Relaxed crystal structures

AlZrN2 (P4/mmm), relaxed in r2SCAN:
{"group": "P4/mmm", "cell": {"a": 3.111, "c": 4.44}, "sites": [["Al", "1a", 0, 0, 0], ["Zr", "1d", 0.5, 0.5, 0.5], ["N", "1b", 0, 0, 0.5], ["N", "1c", 0.5, 0.5, 0]]}

GaZrN2 (P4/mmm), relaxed in r2SCAN:
{"group": "P4/mmm", "cell": {"a": 3.169, "c": 4.546}, "sites": [["Ga", "1a", 0, 0, 0], ["Zr", "1d", 0.5, 0.5, 0.5], ["N", "1b", 0, 0, 0.5], ["N", "1c", 0.5, 0.5, 0]]}

GaTiN2 (P4/mmm), relaxed in r2SCAN:
{"group": "P4/mmm", "cell": {"a": 2.973, "c": 4.365}, "sites": [["Ga", "1a", 0, 0, 0], ["Ti", "1d", 0.5, 0.5, 0.5], ["N", "1b", 0, 0, 0.5], ["N", "1c", 0.5, 0.5, 0]]}

AlHfN2 (P4/mmm), relaxed in r2SCAN:
{"group": "P4/mmm", "cell": {"a": 3.083, "c": 4.399}, "sites": [["Al", "1a", 0, 0, 0], ["Hf", "1d", 0.5, 0.5, 0.5], ["N", "1b", 0, 0, 0.5], ["N", "1c", 0.5, 0.5, 0]]}

AlZrN2 (R-3m), relaxed in r2SCAN:
{"group": "R-3m", "cell": {"a": 3.035, "c": 15.41}, "sites": [["Al", "3a", 0, 0, 0], ["Zr", "3b", 0, 0, 0.5], ["N", "6c", 0, 0, 0.2612]]}
